Relaxed point defects in Nb5Si3 (I4/mcm)

Each is one defect in a periodic cell, named by the atoms that it adds and removes. Nearby atoms may have rearranged, and its site needn't be the most stable one. Unless it was free, the lattice is the bulk crystal's, which may come from another functional.

Ir in place of one Nb atom (IrNb39Si24), relaxed in r2SCAN:
64
Lattice="-6.5861 -6.5861 0 6.5861 -6.5861 0 0 0 11.8817" pbc="T T T"
Si 0.818 -10.803 0
Si -0.838 -9.052 0
Si -4.217 -7.404 0
Si 2.466 -7.424 0
Nb 0 -6.586 0
Si 4.217 -5.768 0
Si -2.466 -5.748 0
Si 0.838 -4.12 0
Nb -3.293 -3.293 0
Nb 3.293 -3.293 0
Si -0.818 -2.37 0
Ir 0 0 0
Nb 1.106 -8.794 1.75
Nb -2.208 -7.692 1.75
Nb 2.208 -5.48 1.75
Nb -1.106 -4.378 1.75
Nb -1.107 -10.983 1.79
Nb 4.397 -7.693 1.79
Nb -4.397 -5.479 1.79
Nb 1.107 -2.19 1.79
Si 0 -6.586 2.945
Si -3.293 -3.293 2.969
Si 3.293 -3.293 2.969
Si 0 0 3.051
Nb 1.105 -10.973 4.179
Nb -1.096 -8.782 4.168
Nb -4.387 -7.691 4.179
Nb 2.196 -7.682 4.168
Nb -2.196 -5.49 4.168
Nb 4.387 -5.481 4.179
Nb 1.096 -4.39 4.168
Nb -1.105 -2.199 4.179
Si -0.849 -10.72 5.941
Si 0.845 -9.028 5.941
Si -2.442 -7.431 5.941
Si 4.134 -7.435 5.941
Nb 0 -6.586 5.941
Si -4.134 -5.737 5.941
Si 2.442 -5.741 5.941
Si -0.845 -4.144 5.941
Nb -3.293 -3.293 5.941
Nb 3.293 -3.293 5.941
Si 0.849 -2.452 5.941
Nb 0 0 5.941
Nb 1.105 -10.973 7.702
Nb -1.096 -8.782 7.713
Nb -4.387 -7.691 7.702
Nb 2.196 -7.682 7.713
Nb -2.196 -5.49 7.713
Nb 4.387 -5.481 7.702
Nb 1.096 -4.39 7.713
Nb -1.105 -2.199 7.702
Si 0 0 8.83
Si 0 -6.586 8.937
Si -3.293 -3.293 8.913
Si 3.293 -3.293 8.913
Nb -1.107 -10.983 10.092
Nb 1.106 -8.794 10.132
Nb -2.208 -7.692 10.132
Nb 4.397 -7.693 10.092
Nb -4.397 -5.479 10.092
Nb 2.208 -5.48 10.132
Nb -1.106 -4.378 10.132
Nb 1.107 -2.19 10.092

Ir in place of one Si atom (IrNb40Si23), relaxed in r2SCAN:
64
Lattice="-6.5861 -6.5861 0 6.5861 -6.5861 0 0 0 11.8817" pbc="T T T"
Si 0.848 -10.728 0.004
Si -0.846 -9.033 0.002
Si -4.142 -7.434 0.004
Si 2.447 -7.432 0.002
Nb 0 -6.586 -0.001
Si -2.447 -5.74 0.002
Si 4.142 -5.739 0.004
Si 0.846 -4.139 0.002
Si -0.848 -2.444 0.004
Nb -1.107 -10.965 1.767
Nb 1.099 -8.783 1.77
Nb -2.197 -7.685 1.77
Nb 4.378 -7.693 1.767
Nb -4.378 -5.479 1.767
Nb 2.197 -5.487 1.77
Nb -1.099 -4.389 1.77
Nb 1.107 -2.208 1.767
Si 0 -6.586 2.97
Si -3.293 -3.293 2.97
Si 3.293 -3.293 2.97
Ir 0 0 2.97
Nb 1.107 -10.965 4.174
Nb -1.099 -8.783 4.171
Nb -4.378 -7.693 4.174
Nb 2.197 -7.685 4.171
Nb -2.197 -5.487 4.171
Nb 4.378 -5.479 4.174
Nb 1.099 -4.389 4.171
Nb -1.107 -2.208 4.174
Si -0.848 -10.728 5.937
Si 0.846 -9.033 5.939
Si -2.447 -7.432 5.939
Si 4.142 -7.434 5.937
Nb 0 -6.586 5.942
Si -4.142 -5.739 5.937
Si 2.447 -5.74 5.939
Si -0.846 -4.139 5.939
Si 0.848 -2.444 5.937
Nb 0 0 5.945
Nb -3.293 -3.293 5.958
Nb 3.293 -3.293 5.958
Nb 1.097 -10.981 7.708
Nb -1.096 -8.782 7.706
Nb -4.394 -7.683 7.708
Nb 2.196 -7.682 7.706
Nb -2.196 -5.49 7.706
Nb 4.394 -5.489 7.708
Nb 1.096 -4.39 7.706
Nb -1.097 -2.192 7.708
Si 0 -6.586 8.911
Si -3.293 -3.293 8.911
Si 3.293 -3.293 8.911
Si 0 0 8.911
Nb -1.097 -10.981 10.115
Nb 1.096 -8.782 10.116
Nb -2.196 -7.682 10.116
Nb 4.394 -7.683 10.115
Nb -4.394 -5.489 10.115
Nb 2.196 -5.49 10.116
Nb -1.096 -4.39 10.116
Nb 1.097 -2.192 10.115
Nb -3.293 -3.293 11.865
Nb 3.293 -3.293 11.865
Nb 0 0 11.877
